Relaxed structures: Fm-3m KCl(100) on P4/mmm K2PtCl4(001)

5 cells of KCl(100) on 2 of K2PtCl4(001), with [031] along [110]; the film is strained by −0.1% and −0.1% in the plane and +0.3% along its normal. The learned potential PET-MAD placed the film on the substrate, for up to three pairs of terminations. DFT then relaxed up to 6 Å on each side of the interface, with the rest of the substrate held and the rest of the film rigid, and the same atoms of each slab alone.

The interface (70 Cl, 50 K and 10 Pt atoms), relaxed in r2SCAN+rVV10:
130
Lattice="6.9727 6.9727 0 -6.9727 6.9727 0 0 0 51.2" pbc="T T F"
K 0.008 3.487 6.887
K 0.008 10.46 6.887
Cl -5.333 5.339 8.63
Cl -1.644 5.336 8.615
Cl 1.64 5.339 8.63
Cl 5.329 5.336 8.615
Pt -0.002 6.97 8.648
Pt 6.971 6.97 8.648
Cl -5.332 8.604 8.626
Cl -1.644 8.599 8.605
Cl 1.641 8.604 8.626
Cl 5.329 8.599 8.605
K -3.483 6.973 10.597
K 3.49 6.973 10.597
K -0.002 3.489 10.693
K -0.003 10.462 10.693
Pt 0 0 12.678
Cl -1.636 1.636 12.678
Cl 1.636 1.636 12.678
Cl -5.336 5.336 12.678
Cl -1.636 5.336 12.678
Cl 1.636 5.336 12.678
Cl 5.336 5.336 12.678
Pt 0 6.973 12.678
Cl -1.636 8.609 12.678
Cl 1.636 8.609 12.678
K 0 3.486 14.702
K -3.486 6.973 14.702
K 3.486 6.973 14.702
K 0 10.459 14.702
Pt 0 0 16.726
Cl -1.636 1.636 16.726
Cl 1.636 1.636 16.726
Cl -5.336 5.336 16.726
Cl -1.636 5.336 16.726
Cl 1.636 5.336 16.726
Cl 5.336 5.336 16.726
Pt 0 6.973 16.726
Cl -1.636 8.609 16.726
Cl 1.636 8.609 16.726
K 0 3.486 18.751
K -3.486 6.973 18.751
K 3.486 6.973 18.751
K 0 10.459 18.751
Pt 0 0 20.775
Cl -1.636 1.636 20.775
Cl 1.636 1.636 20.775
Cl -5.336 5.336 20.775
Cl -1.636 5.336 20.775
Cl 1.636 5.336 20.775
Cl 5.336 5.336 20.775
Pt 0 6.973 20.775
Cl -1.636 8.609 20.775
Cl 1.636 8.609 20.775
K -3.487 6.973 22.771
K 3.486 6.973 22.764
K 0.002 10.461 22.79
K 0.001 3.488 22.869
Cl -1.629 1.634 24.806
Cl 1.594 1.628 24.828
Cl -1.593 5.348 24.826
Cl 1.63 5.341 24.809
Pt 0.02 7.001 24.797
Cl -1.591 8.66 24.799
Cl 1.626 8.669 24.792
Cl -1.624 12.251 24.794
Cl 1.594 12.262 24.805
Pt -0.018 13.921 24.799
K -3.482 6.977 26.438
K 3.487 6.975 26.454
K 0.005 10.463 27.336
Cl -4.184 5.019 28.636
Cl -2.777 8.94 28.634
Cl 5.424 6.266 28.676
Cl 1.562 7.695 28.679
Cl 0.008 3.496 28.839
K -1.134 6.28 28.77
K -5.826 7.683 28.768
K 2.775 4.662 28.858
K 4.214 9.299 28.852
K -4.223 4.893 31.803
K 5.589 6.232 31.823
Cl -1.379 6.263 31.813
Cl -5.576 7.692 31.812
K 1.404 7.721 31.825
K -2.731 9.06 31.804
K 0.009 3.491 31.917
Cl 2.784 4.878 31.858
Cl 4.208 9.075 31.855
Cl 0.009 10.463 31.851
Cl 0.01 3.489 34.954
Cl -4.173 4.883 34.954
K 2.799 4.883 34.954
K -1.384 6.278 34.954
Cl 5.588 6.278 34.954
K -5.568 7.673 34.954
Cl 1.405 7.672 34.954
Cl -2.779 9.067 34.954
K 4.194 9.067 34.954
K 0.01 10.462 34.954
K 0.01 3.489 38.083
K -4.173 4.883 38.083
Cl 2.799 4.883 38.083
Cl -1.384 6.278 38.083
K 5.588 6.278 38.083
Cl -5.568 7.673 38.083
K 1.405 7.672 38.083
K -2.779 9.067 38.083
Cl 4.194 9.067 38.083
Cl 0.01 10.462 38.083
Cl 0.014 3.495 41.209
Cl -4.17 4.89 41.209
K 2.807 4.89 41.208
K -1.377 6.285 41.208
Cl 5.592 6.285 41.209
K -5.561 7.68 41.208
Cl 1.409 7.679 41.209
Cl -2.775 9.074 41.209
K 4.201 9.074 41.208
K 0.018 10.469 41.208
K 0.01 3.495 44.3
K -4.174 4.89 44.3
Cl 2.798 4.891 44.327
Cl -1.386 6.285 44.327
K 5.588 6.284 44.3
Cl -5.569 7.68 44.327
K 1.404 7.679 44.3
K -2.779 9.073 44.3
Cl 4.193 9.074 44.327
Cl 0.009 10.469 44.327

The strained slab of Fm-3m KCl(100) alone (30 Cl and 30 K atoms), relaxed in r2SCAN+rVV10:
60
Lattice="6.9727 6.9727 0 -6.9727 6.9727 0 0 0 28.8" pbc="T T F"
Cl 0.018 3.494 6.599
Cl -4.164 4.896 6.598
K 2.807 4.892 6.621
K -1.374 6.284 6.62
Cl 5.593 6.291 6.6
K -5.556 7.684 6.623
Cl 1.411 7.687 6.596
Cl -2.771 9.078 6.591
K 4.198 9.075 6.622
K 0.019 10.476 6.623
K 0.014 3.486 9.716
K -4.171 4.886 9.709
Cl 2.798 4.888 9.716
Cl -1.386 6.279 9.716
K 5.594 6.284 9.716
Cl -5.562 7.676 9.717
K 1.402 7.672 9.709
K -2.774 9.075 9.707
Cl 4.193 9.069 9.716
Cl 0.015 10.465 9.721
Cl 0.012 3.487 12.836
Cl -4.172 4.881 12.836
K 2.801 4.881 12.836
K -1.383 6.276 12.836
Cl 5.59 6.276 12.836
K -5.567 7.67 12.836
Cl 1.406 7.67 12.836
Cl -2.778 9.065 12.836
K 4.195 9.065 12.836
K 0.011 10.46 12.836
K 0.012 3.487 15.965
K -4.172 4.881 15.965
Cl 2.801 4.881 15.965
Cl -1.383 6.276 15.965
K 5.59 6.276 15.965
Cl -5.567 7.67 15.965
K 1.406 7.67 15.965
K -2.778 9.065 15.965
Cl 4.195 9.065 15.965
Cl 0.011 10.46 15.965
Cl 0.015 3.493 19.091
Cl -4.168 4.888 19.091
K 2.808 4.888 19.09
K -1.376 6.283 19.09
Cl 5.594 6.282 19.091
K -5.559 7.678 19.09
Cl 1.41 7.677 19.091
Cl -2.774 9.072 19.091
K 4.202 9.072 19.09
K 0.019 10.467 19.09
K 0.011 3.493 22.183
K -4.173 4.888 22.183
Cl 2.799 4.889 22.209
Cl -1.384 6.283 22.209
K 5.589 6.282 22.183
Cl -5.568 7.678 22.209
K 1.405 7.677 22.183
K -2.778 9.071 22.183
Cl 4.194 9.072 22.209
Cl 0.01 10.467 22.209
